Relaxed point defects in CoNiTi2Sb2 (P-4m2)

Each is one defect in a periodic cell, named by the atoms that it adds and removes. Nearby atoms may have rearranged, and its site needn't be the most stable one. Unless it was free, the lattice is the bulk crystal's, which may come from another functional.

One interstitial H atom (Co2HNi2Sb4Ti4), relaxed in r2SCAN with the lattice free:
13
Lattice="-4.1078 -4.2153 0 -8.2156 0 0 20.539 0 -5.9624" pbc="T T T"
H 10.249 -2.109 -5.555
Ti 8.499 -2.109 -4.687
Ti 12 -2.109 -4.687
Sb 6.142 -4.042 -4.433
Sb 14.357 -0.175 -4.433
Ni 2.034 -2.109 -2.947
Ni 6.142 -2.109 -2.924
Sb -4.149 -2.109 -1.552
Sb 0.001 -2.109 -1.552
Ti -2.074 -4.17 -1.402
Ti -2.074 -0.047 -1.402
Co -4.128 -0.001 -0.04
Co -0.02 -0.001 -0.039
